Relaxed structures from a DFT study of the reaction N-H* + SiMe3Cl → N-SiMe2Cl* + CH4 (first ligand exchange) on β-Si3N4(0001) with 6.0 NH2 and 6.0 NH per nm²

They can include metastable forms and reference structures, such as a clean host or a free molecule. Learned potentials proposed many of the starting structures, and made any amorphous part.

A slab (C3ClH54N69Si46), relaxed in r2SCAN+rVV10 with the first 60 atoms held:
173
Lattice="13.1581 0 0 -6.5791 11.3953 0 0 0 27.5" pbc="T T F"
H 10.907 0.976 6
H 6.859 1.361 6
H 1.971 1.461 6
H 4.328 4.775 6
H 0.28 5.159 6
H 8.55 5.26 6
H -2.251 8.573 6
H 6.859 8.958 6
H 1.971 9.058 6
H 4.546 1.866 6.36
H -0.657 2.727 6.36
H 9.269 3.005 6.359
H -2.033 5.664 6.36
H 5.922 6.525 6.36
H 2.689 6.803 6.359
H 4.546 9.463 6.36
H -0.657 10.323 6.36
H -3.89 10.602 6.359
N 8.772 0 7.197
Si 10.487 0.212 7.197
Si 7.731 1.379 7.197
Si 1.52 2.207 7.197
N -0.203 2.392 7.197
N 4.609 2.426 7.197
N 8.752 2.779 7.197
N 2.193 3.798 7.197
Si 3.908 4.011 7.197
Si 1.152 5.177 7.197
Si 8.099 6.006 7.197
N -1.97 6.225 7.197
N 6.376 6.191 7.197
N 2.173 6.577 7.197
N -4.386 7.597 7.197
Si -2.672 7.809 7.197
Si 7.731 8.975 7.197
Si 1.52 9.804 7.197
N -0.203 9.989 7.197
N 4.609 10.023 7.197
N -4.406 10.375 7.197
N 4.386 0 8.649
N 10.985 1.02 8.649
N 1.97 1.372 8.649
N 6.783 1.406 8.649
Si 5.059 1.591 8.649
Si -1.152 2.42 8.649
Si 9.251 3.586 8.649
N -2.193 3.799 8.649
N 4.406 4.818 8.649
N 0.203 5.205 8.649
N 8.549 5.171 8.649
Si -1.52 5.389 8.649
Si 5.427 6.218 8.649
Si 2.672 7.384 8.649
N 4.386 7.597 8.649
N -2.173 8.617 8.649
N 1.97 8.969 8.649
N 6.782 9.003 8.649
Si 5.059 9.188 8.649
Si -1.152 10.017 8.649
Si -3.908 11.183 8.649
N 8.772 0 10.131
Si 10.493 0.2 10.102
Si 7.738 1.39 10.102
Si 1.507 2.208 10.102
N -0.218 2.392 10.094
N 4.617 2.413 10.094
N 8.76 2.792 10.095
N 2.193 3.799 10.13
Si 3.914 3.999 10.101
Si 1.159 5.189 10.101
Si 8.085 6.007 10.101
N -1.962 6.212 10.094
N 6.36 6.191 10.095
N 2.181 6.591 10.095
N -4.386 7.598 10.132
Si -2.665 7.798 10.102
Si 7.738 8.987 10.102
Si 1.506 9.804 10.101
N -0.219 9.988 10.095
N 4.617 10.009 10.095
N -4.398 10.389 10.095
N 4.386 0 11.649
N 10.99 1.003 11.555
N 1.953 1.376 11.556
N 6.795 1.421 11.556
Si 5.074 1.587 11.556
Si -1.162 2.408 11.556
Si 9.247 3.603 11.555
N -2.192 3.798 11.648
N 4.412 4.801 11.555
N 0.215 5.219 11.555
N 8.533 5.176 11.555
Si -1.504 5.385 11.555
Si 5.416 6.206 11.556
Si 2.666 7.398 11.557
N -2.167 8.6 11.558
N 1.952 8.973 11.555
N 6.794 9.016 11.557
Si 5.075 9.184 11.557
Si -1.163 10.006 11.556
Si -3.913 11.199 11.557
N 4.385 7.596 11.652
N -0.157 2.415 12.938
N 4.564 2.452 12.938
N 8.753 2.728 12.938
N -2.02 6.249 12.937
N 6.424 6.217 12.937
N 2.173 6.521 12.941
N -0.157 10.021 12.938
N 4.561 10.051 12.938
N -4.407 10.323 12.939
Si 10.478 0.23 13.019
Si 7.723 1.367 13.019
Si 1.538 2.208 13.02
Si 3.897 4.024 13.018
Si 1.141 5.156 13.019
Si 8.118 6.008 13.018
Si -2.68 7.824 13.021
Si 7.723 8.96 13.02
Si 1.538 9.813 13.013
N 8.772 0.005 13.183
N 2.194 3.798 13.174
N -4.385 7.598 13.186
H 4.143 1.821 13.62
H 9.509 2.686 13.621
H -0.494 3.095 13.62
H -2.442 5.615 13.615
H 2.944 6.449 13.605
H 6.083 6.891 13.622
H 4.144 9.42 13.621
H -3.655 10.286 13.626
H -0.494 10.702 13.618
N 10.917 1.129 14.429
N 6.723 1.297 14.428
N 2.103 1.387 14.432
N 4.332 4.929 14.424
N 0.139 5.073 14.42
N 8.681 5.177 14.427
N -2.233 8.72 14.431
N 6.72 8.889 14.429
N 2.103 8.971 14.415
H 1.802 8.011 14.505
H 1.783 0.443 14.59
H 11.896 1.336 14.564
H 6.048 2.039 14.554
H 8.361 4.229 14.566
H 5.313 5.122 14.567
H -0.557 5.791 14.557
H -1.252 8.931 14.553
H 6.055 9.639 14.559
H 10.484 0.803 15.281
H 7.224 1.105 15.284
H 2.067 1.941 15.276
H 3.883 4.619 15.276
H 0.613 4.825 15.278
H 8.624 5.717 15.279
H -2.65 8.387 15.289
H 7.219 8.686 15.283
H 1.985 9.48 15.281
H 3.756 7.169 15.919
H 0.579 7.172 16.218
C 3.811 7.285 17.003
H 3.893 8.354 17.22
H 4.728 6.8 17.346
C 0.722 7.302 17.292
Cl 2.262 4.519 17.408
H 0.696 8.374 17.51
H -0.122 6.835 17.803
Si 2.332 6.568 17.863
C 2.499 6.677 19.712
H 2.541 7.723 20.027
H 3.411 6.186 20.054
H 1.652 6.206 20.214

A slab (C3ClH54N69Si46), relaxed in r2SCAN+rVV10 with the first 60 atoms held:
173
Lattice="13.1581 0 0 -6.5791 11.3953 0 0 0 27.5" pbc="T T F"
H 10.907 0.976 6
H 6.859 1.361 6
H 1.971 1.461 6
H 4.328 4.775 6
H 0.28 5.159 6
H 8.55 5.26 6
H -2.251 8.573 6
H 6.859 8.958 6
H 1.971 9.058 6
H 4.546 1.866 6.36
H -0.657 2.727 6.36
H 9.269 3.005 6.359
H -2.033 5.664 6.36
H 5.922 6.525 6.36
H 2.689 6.803 6.359
H 4.546 9.463 6.36
H -0.657 10.323 6.36
H -3.89 10.602 6.359
N 8.772 0 7.197
Si 10.487 0.212 7.197
Si 7.731 1.379 7.197
Si 1.52 2.207 7.197
N -0.203 2.392 7.197
N 4.609 2.426 7.197
N 8.752 2.779 7.197
N 2.193 3.798 7.197
Si 3.908 4.011 7.197
Si 1.152 5.177 7.197
Si 8.099 6.006 7.197
N -1.97 6.225 7.197
N 6.376 6.191 7.197
N 2.173 6.577 7.197
N -4.386 7.597 7.197
Si -2.672 7.809 7.197
Si 7.731 8.975 7.197
Si 1.52 9.804 7.197
N -0.203 9.989 7.197
N 4.609 10.023 7.197
N -4.406 10.375 7.197
N 4.386 0 8.649
N 10.985 1.02 8.649
N 1.97 1.372 8.649
N 6.783 1.406 8.649
Si 5.059 1.591 8.649
Si -1.152 2.42 8.649
Si 9.251 3.586 8.649
N -2.193 3.799 8.649
N 4.406 4.818 8.649
N 0.203 5.205 8.649
N 8.549 5.171 8.649
Si -1.52 5.389 8.649
Si 5.427 6.218 8.649
Si 2.672 7.384 8.649
N 4.386 7.597 8.649
N -2.173 8.617 8.649
N 1.97 8.969 8.649
N 6.782 9.003 8.649
Si 5.059 9.188 8.649
Si -1.152 10.017 8.649
Si -3.908 11.183 8.649
N 8.772 0 10.132
Si 10.493 0.201 10.103
Si 7.738 1.391 10.102
Si 1.506 2.208 10.102
N -0.219 2.392 10.095
N 4.618 2.413 10.094
N 8.76 2.793 10.095
N 2.193 3.799 10.131
Si 3.914 3.998 10.101
Si 1.159 5.189 10.103
Si 8.085 6.006 10.103
N -1.962 6.211 10.095
N 6.36 6.19 10.094
N 2.181 6.59 10.094
N -4.386 7.597 10.132
Si -2.665 7.796 10.102
Si 7.738 8.987 10.101
Si 1.506 9.805 10.101
N -0.219 9.988 10.094
N 4.617 10.01 10.094
N -4.399 10.389 10.094
N 4.386 0 11.645
N 10.991 1.001 11.558
N 1.951 1.376 11.557
N 6.795 1.421 11.557
Si 5.076 1.586 11.555
Si -1.163 2.408 11.557
Si 9.246 3.601 11.557
N -2.193 3.798 11.648
N 4.413 4.8 11.556
N 0.217 5.22 11.558
N 8.529 5.174 11.558
Si -1.504 5.385 11.557
Si 5.416 6.207 11.555
Si 2.667 7.4 11.555
N 4.386 7.597 11.648
N -2.167 8.598 11.557
N 1.95 8.972 11.556
N 6.795 9.018 11.556
Si 5.075 9.184 11.555
Si -1.165 10.005 11.555
Si -3.911 11.2 11.555
N -0.157 2.423 12.939
N 4.559 2.448 12.936
N 8.756 2.723 12.939
N -2.02 6.249 12.939
N 6.421 6.225 12.937
N 2.181 6.52 12.937
N -0.16 10.022 12.936
N 4.557 10.046 12.937
N -4.399 10.322 12.937
Si 10.476 0.226 13.022
Si 7.724 1.363 13.021
Si 1.537 2.209 13.021
Si 3.897 4.021 13.015
Si 1.145 5.161 13.022
Si 8.116 6.008 13.022
Si -2.681 7.823 13.021
Si 7.727 8.962 13.016
Si 1.533 9.808 13.016
N 8.772 0 13.184
N 2.194 3.798 13.184
N -4.386 7.598 13.184
H 4.137 1.815 13.616
H 9.512 2.679 13.622
H -0.496 3.099 13.622
H -2.436 5.617 13.622
H 2.943 6.471 13.612
H 6.082 6.911 13.611
H 4.133 9.409 13.611
H -3.641 10.273 13.617
H -0.497 10.703 13.616
N 10.92 1.122 14.43
N 6.721 1.293 14.427
N 2.099 1.376 14.427
N 4.354 4.917 14.424
N 0.148 5.098 14.43
N 8.67 5.175 14.43
N -2.24 8.726 14.427
N 6.722 8.908 14.424
N 2.082 8.965 14.424
H 5.343 5.098 14.534
H 1.744 8.019 14.537
H 6.073 9.675 14.536
H 1.794 0.421 14.555
H 11.899 1.335 14.556
H 6.046 2.034 14.554
H 8.365 4.22 14.553
H -0.526 5.84 14.555
H -1.261 8.941 14.552
H 10.502 0.789 15.288
H 7.214 1.089 15.285
H 2.028 1.905 15.284
H 3.955 4.559 15.281
H 0.646 4.905 15.289
H 8.586 5.701 15.289
H -2.66 8.397 15.285
H 7.232 8.738 15.281
H 1.976 9.492 15.281
H 2.848 6.61 16.029
H 6.004 6.753 16.042
H 4.305 9.419 16.036
C 2.826 6.734 17.115
C 5.904 6.682 17.128
C 4.41 9.372 17.122
H 5.858 5.627 17.408
H 1.933 7.302 17.385
H 5.345 9.861 17.405
H 2.747 5.746 17.574
H 6.797 7.113 17.587
H 3.588 9.932 17.574
Si 4.378 7.596 17.673
Cl 4.369 7.598 19.757

A slab (C3ClH54N69Si46), relaxed in r2SCAN+rVV10 with the first 60 atoms held:
173
Lattice="13.1581 0 0 -6.5791 11.3953 0 0 0 27.5" pbc="T T F"
H 10.907 0.976 6
H 6.859 1.361 6
H 1.971 1.461 6
H 4.328 4.775 6
H 0.28 5.159 6
H 8.55 5.26 6
H -2.251 8.573 6
H 6.859 8.958 6
H 1.971 9.058 6
H 4.546 1.866 6.36
H -0.657 2.727 6.36
H 9.269 3.005 6.359
H -2.033 5.664 6.36
H 5.922 6.525 6.36
H 2.689 6.803 6.359
H 4.546 9.463 6.36
H -0.657 10.323 6.36
H -3.89 10.602 6.359
N 8.772 0 7.197
Si 10.487 0.212 7.197
Si 7.731 1.379 7.197
Si 1.52 2.207 7.197
N -0.203 2.392 7.197
N 4.609 2.426 7.197
N 8.752 2.779 7.197
N 2.193 3.798 7.197
Si 3.908 4.011 7.197
Si 1.152 5.177 7.197
Si 8.099 6.006 7.197
N -1.97 6.225 7.197
N 6.376 6.191 7.197
N 2.173 6.577 7.197
N -4.386 7.597 7.197
Si -2.672 7.809 7.197
Si 7.731 8.975 7.197
Si 1.52 9.804 7.197
N -0.203 9.989 7.197
N 4.609 10.023 7.197
N -4.406 10.375 7.197
N 4.386 0 8.649
N 10.985 1.02 8.649
N 1.97 1.372 8.649
N 6.783 1.406 8.649
Si 5.059 1.591 8.649
Si -1.152 2.42 8.649
Si 9.251 3.586 8.649
N -2.193 3.799 8.649
N 4.406 4.818 8.649
N 0.203 5.205 8.649
N 8.549 5.171 8.649
Si -1.52 5.389 8.649
Si 5.427 6.218 8.649
Si 2.672 7.384 8.649
N 4.386 7.597 8.649
N -2.173 8.617 8.649
N 1.97 8.969 8.649
N 6.782 9.003 8.649
Si 5.059 9.188 8.649
Si -1.152 10.017 8.649
Si -3.908 11.183 8.649
N 8.772 0 10.127
Si 10.493 0.201 10.103
Si 7.738 1.39 10.102
Si 1.506 2.208 10.102
N -0.219 2.392 10.095
N 4.618 2.413 10.095
N 8.759 2.793 10.095
N 2.193 3.798 10.132
Si 3.914 3.999 10.102
Si 1.159 5.188 10.102
Si 8.085 6.006 10.102
N -1.961 6.212 10.095
N 6.36 6.19 10.095
N 2.182 6.589 10.094
N -4.386 7.597 10.132
Si -2.665 7.797 10.102
Si 7.739 8.987 10.101
Si 1.506 9.805 10.099
N -0.219 9.989 10.094
N 4.618 10.01 10.095
N -4.399 10.39 10.095
N 1.953 8.972 11.55
N 4.386 0.001 11.649
N 10.991 1.002 11.557
N 1.952 1.377 11.557
N 6.796 1.42 11.557
Si 5.077 1.587 11.557
Si -1.163 2.408 11.557
Si 9.246 3.601 11.558
N -2.193 3.798 11.65
N 4.411 4.801 11.557
N 0.216 5.218 11.557
N 8.531 5.175 11.557
Si -1.504 5.385 11.556
Si 5.416 6.207 11.556
Si 2.668 7.4 11.554
N -2.168 8.6 11.556
N 6.795 9.016 11.556
Si 5.076 9.184 11.556
Si -1.164 10.006 11.555
Si -3.911 11.2 11.556
N 4.387 7.597 11.65
N -0.158 2.42 12.938
N 4.564 2.453 12.939
N 8.752 2.726 12.94
N 6.422 6.218 12.94
N -2.017 6.251 12.938
N 2.176 6.521 12.936
N -0.157 10.016 12.936
N 4.564 10.049 12.938
N -4.404 10.322 12.938
Si 10.478 0.227 13.022
Si 7.724 1.361 13.021
Si 1.537 2.208 13.02
Si 3.898 4.024 13.019
Si 1.145 5.16 13.02
Si 8.117 6.008 13.02
Si -2.681 7.824 13.019
Si 7.725 8.96 13.017
Si 1.538 9.808 13.009
N 8.773 -0.001 13.175
N 2.193 3.798 13.186
N -4.386 7.597 13.184
H 4.154 1.819 13.624
H 9.507 2.679 13.624
H -0.501 3.091 13.624
H -2.44 5.617 13.617
H 2.932 6.475 13.618
H 6.084 6.899 13.619
H 4.142 9.418 13.618
H -3.647 10.277 13.619
H -0.493 10.697 13.617
N 10.912 1.12 14.435
N 6.729 1.283 14.431
N 2.097 1.376 14.428
N 4.337 4.927 14.429
N 0.147 5.098 14.429
N 8.681 5.177 14.426
N -2.239 8.726 14.427
N 6.723 8.891 14.426
N 2.097 8.968 14.41
H 1.764 8.022 14.534
H 1.783 0.425 14.559
H 11.893 1.323 14.57
H 6.068 2.03 14.585
H 8.372 4.225 14.566
H 5.318 5.134 14.555
H -0.533 5.834 14.557
H -1.261 8.939 14.558
H 6.06 9.64 14.565
H 10.492 0.765 15.285
H 7.222 1.037 15.279
H 2.024 1.91 15.283
H 3.924 4.573 15.282
H 0.631 4.881 15.288
H 8.632 5.714 15.281
H -2.669 8.405 15.283
H 7.221 8.671 15.277
H 2.039 9.513 15.261
H 4.098 7.944 15.904
H 1.028 7.789 16.725
C 4.333 7.838 16.965
H 4.465 6.772 17.174
H 5.287 8.336 17.152
Cl 2.779 10.572 17.527
C 1.347 7.733 17.768
H 1.402 6.677 18.047
Si 2.999 8.547 18.038
H 0.577 8.202 18.383
C 3.466 8.515 19.837
H 4.411 9.033 20.007
H 3.579 7.483 20.182
H 2.701 8.993 20.452

A slab (C3ClH54N69Si46), relaxed in r2SCAN+rVV10 with the first 60 atoms held:
173
Lattice="13.1581 0 0 -6.5791 11.3953 0 0 0 27.5" pbc="T T F"
H 10.907 0.976 6
H 6.859 1.361 6
H 1.971 1.461 6
H 4.328 4.775 6
H 0.28 5.159 6
H 8.55 5.26 6
H -2.251 8.573 6
H 6.859 8.958 6
H 1.971 9.058 6
H 4.546 1.866 6.36
H -0.657 2.727 6.36
H 9.268 3.005 6.359
H -2.033 5.664 6.36
H 5.922 6.525 6.36
H 2.69 6.803 6.359
H 4.546 9.463 6.36
H -0.657 10.323 6.36
H -3.89 10.602 6.359
N 8.772 0 7.197
Si 10.487 0.212 7.197
Si 7.731 1.378 7.197
Si 1.52 2.207 7.197
N -0.203 2.392 7.197
N 4.609 2.426 7.197
N 8.752 2.779 7.197
N 2.193 3.798 7.197
Si 3.908 4.011 7.197
Si 1.152 5.177 7.197
Si 8.099 6.006 7.197
N -1.97 6.225 7.197
N 6.376 6.19 7.197
N 2.173 6.577 7.197
N -4.386 7.597 7.197
Si -2.672 7.809 7.197
Si 7.731 8.975 7.197
Si 1.52 9.804 7.197
N -0.203 9.989 7.197
N 4.609 10.023 7.197
N -4.406 10.375 7.197
N 4.386 0 8.649
N 10.985 1.02 8.649
N 1.97 1.372 8.649
N 6.782 1.406 8.649
Si 5.059 1.591 8.649
Si -1.152 2.42 8.649
Si 9.251 3.586 8.649
N -2.193 3.798 8.649
N 4.406 4.818 8.649
N 0.203 5.205 8.649
N 8.549 5.171 8.649
Si -1.52 5.39 8.649
Si 5.427 6.218 8.649
Si 2.672 7.384 8.649
N 4.386 7.597 8.649
N -2.173 8.617 8.649
N 1.97 8.969 8.649
N 6.782 9.003 8.649
Si 5.059 9.188 8.649
Si -1.152 10.017 8.649
Si -3.908 11.183 8.649
N 8.772 0 10.13
Si 10.493 0.201 10.102
Si 7.738 1.39 10.102
Si 1.506 2.208 10.103
N -0.219 2.392 10.095
N 4.617 2.413 10.095
N 8.759 2.792 10.095
N 2.193 3.798 10.132
Si 3.914 3.999 10.103
Si 1.159 5.188 10.102
Si 8.085 6.006 10.102
N -1.962 6.212 10.095
N 6.36 6.19 10.095
N 2.182 6.59 10.095
N -4.386 7.597 10.132
Si -2.665 7.797 10.102
Si 7.738 8.988 10.101
Si 1.506 9.805 10.101
N -0.219 9.989 10.095
N 4.617 10.01 10.095
N -4.399 10.389 10.095
N 4.386 0.001 11.649
N 10.992 1.002 11.555
N 1.951 1.376 11.558
N 6.794 1.419 11.556
Si 5.076 1.588 11.558
Si -1.163 2.409 11.556
Si 9.245 3.601 11.557
N -2.194 3.798 11.649
N 4.411 4.802 11.557
N 0.216 5.217 11.556
N 8.532 5.175 11.556
Si -1.504 5.384 11.556
Si 5.416 6.207 11.557
Si 2.667 7.4 11.556
N -2.168 8.599 11.557
N 1.952 8.973 11.554
N 6.794 9.017 11.556
Si 5.074 9.185 11.557
Si -1.163 10.006 11.556
Si -3.911 11.199 11.557
N 4.386 7.598 11.652
N -0.157 2.424 12.937
N 4.565 2.454 12.94
N 8.749 2.727 12.938
N -2.015 6.249 12.939
N 6.423 6.218 12.938
N 2.174 6.522 12.937
N -0.159 10.016 12.938
N 4.561 10.051 12.941
N -4.402 10.319 12.938
Si 10.474 0.232 13.02
Si 7.722 1.362 13.021
Si 1.537 2.209 13.021
Si 3.898 4.026 13.021
Si 1.145 5.16 13.019
Si 8.117 6.005 13.02
Si -2.678 7.823 13.019
Si 7.728 8.956 13.014
Si 1.536 9.806 13.017
N 8.771 -0.001 13.175
N 2.194 3.798 13.186
N -4.383 7.595 13.184
H 4.158 1.821 13.627
H 9.506 2.679 13.62
H -0.494 3.107 13.616
H -2.432 5.616 13.62
H 2.927 6.482 13.622
H 6.084 6.893 13.623
H 4.113 9.418 13.605
H -3.644 10.273 13.618
H -0.496 10.695 13.62
N 10.906 1.139 14.421
N 6.73 1.282 14.433
N 2.093 1.374 14.429
N 4.338 4.931 14.429
N 0.145 5.091 14.428
N 8.678 5.176 14.429
N -2.24 8.724 14.429
N 6.717 8.89 14.417
N 2.1 8.974 14.421
H 6.037 9.632 14.506
H 1.783 0.421 14.556
H 11.876 1.383 14.556
H 6.071 2.031 14.591
H 8.368 4.225 14.568
H 5.32 5.128 14.562
H -0.521 5.839 14.562
H 1.777 8.027 14.559
H -1.261 8.934 14.561
H 10.454 0.855 15.279
H 7.226 1.033 15.278
H 2.019 1.904 15.286
H 3.91 4.6 15.283
H 0.643 4.88 15.281
H 8.621 5.714 15.281
H -2.666 8.392 15.283
H 7.218 8.74 15.282
H 2.054 9.515 15.274
H 4.306 8.332 15.913
H 5.902 11.074 16.264
C 4.335 8.229 16.999
H 5.204 7.616 17.255
H 3.439 7.687 17.309
C 5.91 10.877 17.338
Cl 2.73 10.979 17.361
H 6.838 10.35 17.579
H 12.504 0.443 17.857
Si 4.441 9.867 17.864
C 4.389 9.669 19.712
H 3.491 9.134 20.023
H 5.257 9.103 20.06
H 4.395 10.639 20.213

A slab (C2ClH50N69Si46), relaxed in r2SCAN+rVV10 with the first 60 atoms held:
168
Lattice="13.1581 0 0 -6.5791 11.3953 0 0 0 27.5" pbc="T T F"
H 10.907 0.976 6
H 6.859 1.361 6
H 1.971 1.461 6
H 4.328 4.775 6
H 0.28 5.159 6
H 8.55 5.26 6
H -2.251 8.573 6
H 6.859 8.958 6
H 1.971 9.058 6
H 4.546 1.866 6.36
H -0.657 2.727 6.36
H 9.269 3.005 6.359
H -2.033 5.664 6.36
H 5.922 6.525 6.36
H 2.689 6.803 6.359
H 4.546 9.463 6.36
H -0.657 10.323 6.36
H -3.89 10.602 6.359
N 8.772 0 7.197
Si 10.487 0.212 7.197
Si 7.731 1.379 7.197
Si 1.52 2.207 7.197
N -0.203 2.392 7.197
N 4.609 2.426 7.197
N 8.752 2.779 7.197
N 2.193 3.798 7.197
Si 3.908 4.011 7.197
Si 1.152 5.177 7.197
Si 8.099 6.006 7.197
N -1.97 6.225 7.197
N 6.376 6.191 7.197
N 2.173 6.577 7.197
N -4.386 7.597 7.197
Si -2.672 7.809 7.197
Si 7.731 8.975 7.197
Si 1.52 9.804 7.197
N -0.203 9.989 7.197
N 4.609 10.023 7.197
N -4.406 10.375 7.197
N 4.386 0 8.649
N 10.985 1.02 8.649
N 1.97 1.372 8.649
N 6.783 1.406 8.649
Si 5.059 1.591 8.649
Si -1.152 2.42 8.649
Si 9.251 3.586 8.649
N -2.193 3.799 8.649
N 4.406 4.818 8.649
N 0.203 5.205 8.649
N 8.549 5.171 8.649
Si -1.52 5.389 8.649
Si 5.427 6.218 8.649
Si 2.672 7.384 8.649
N 4.386 7.597 8.649
N -2.173 8.617 8.649
N 1.97 8.969 8.649
N 6.782 9.003 8.649
Si 5.059 9.188 8.649
Si -1.152 10.017 8.649
Si -3.908 11.183 8.649
Si 10.492 0.2 10.104
Si 7.738 1.39 10.102
Si 1.505 2.208 10.102
N -0.22 2.391 10.095
N 4.617 2.414 10.093
N 8.761 2.791 10.094
N 2.192 3.799 10.131
Si 3.914 3.999 10.101
Si 1.159 5.189 10.101
Si 8.087 6.006 10.102
N -1.961 6.212 10.094
N 6.361 6.19 10.094
N 2.182 6.591 10.094
N -4.385 7.597 10.13
Si -2.664 7.798 10.102
Si 7.738 8.987 10.102
Si 1.504 9.801 10.106
N -0.219 9.988 10.094
N 4.616 10.009 10.096
N -4.399 10.389 10.093
N 2.192 11.392 10.136
N 4.382 0.002 11.641
N 10.986 1.001 11.56
N 1.949 1.376 11.555
N 6.796 1.424 11.555
Si 5.076 1.586 11.552
Si -1.165 2.406 11.556
Si 9.248 3.601 11.556
N -2.192 3.799 11.646
N 4.412 4.8 11.556
N 0.216 5.224 11.556
N 8.532 5.173 11.555
Si -1.505 5.386 11.556
Si 5.42 6.205 11.555
Si 2.673 7.4 11.552
N 4.389 7.597 11.649
N -2.165 8.599 11.556
N 1.941 8.968 11.569
N 6.797 9.016 11.557
Si 5.078 9.185 11.558
Si -1.167 10.009 11.553
Si -3.914 11.199 11.554
N -0.157 2.425 12.935
N 4.555 2.447 12.933
N 8.76 2.723 12.937
N -2.018 6.25 12.937
N 6.424 6.217 12.938
N 2.204 6.501 12.938
N -0.164 10.043 12.933
N 4.556 10.052 12.935
N -4.405 10.323 12.936
Si 10.475 0.232 13.031
Si 7.72 1.37 13.023
Si 1.535 2.204 13.02
Si 3.897 4.018 13.014
Si 1.143 5.151 13.017
Si 8.12 6.006 13.019
Si -2.68 7.824 13.02
Si 7.726 8.96 13.022
Si 1.525 9.82 13.03
N 8.768 0.003 13.205
N 2.194 3.794 13.182
N -4.384 7.596 13.181
H 4.14 1.812 13.615
H 9.513 2.676 13.623
H -0.5 3.095 13.622
H -2.437 5.617 13.618
H 3.003 6.371 13.564
H 6.09 6.906 13.613
H -3.654 10.289 13.625
H -0.511 10.721 13.612
H 4.238 9.423 13.667
H 1.884 7.887 14.143
N 10.923 1.136 14.432
N 6.699 1.325 14.412
N 2.093 1.375 14.429
N 4.334 4.929 14.42
N 0.142 5.096 14.421
N 8.682 5.175 14.425
N -2.229 8.724 14.425
N 1.953 8.878 14.411
N 6.73 8.878 14.425
H 11.908 1.339 14.531
H 6.037 2.079 14.52
H 5.313 5.148 14.542
H -0.53 5.841 14.542
H -1.246 8.922 14.55
H 1.77 0.429 14.573
H 8.376 4.223 14.564
H 6.069 9.614 14.619
H 10.562 0.734 15.288
H 7.167 1.112 15.279
H 2.031 1.916 15.28
H 3.922 4.588 15.278
H 0.637 4.903 15.281
H 8.633 5.71 15.281
H -2.658 8.41 15.284
H 7.189 8.571 15.27
Si 2.136 9.074 16.082
H 2.463 6.669 16.436
H 0.115 10.465 16.469
H 8.184 0.021 16.626
Cl 4.121 9.583 16.596
H 0.789 7.133 16.778
C 1.142 10.451 16.839
C 1.834 7.433 16.9
H 1.121 10.339 17.925
H 2.065 7.465 17.966
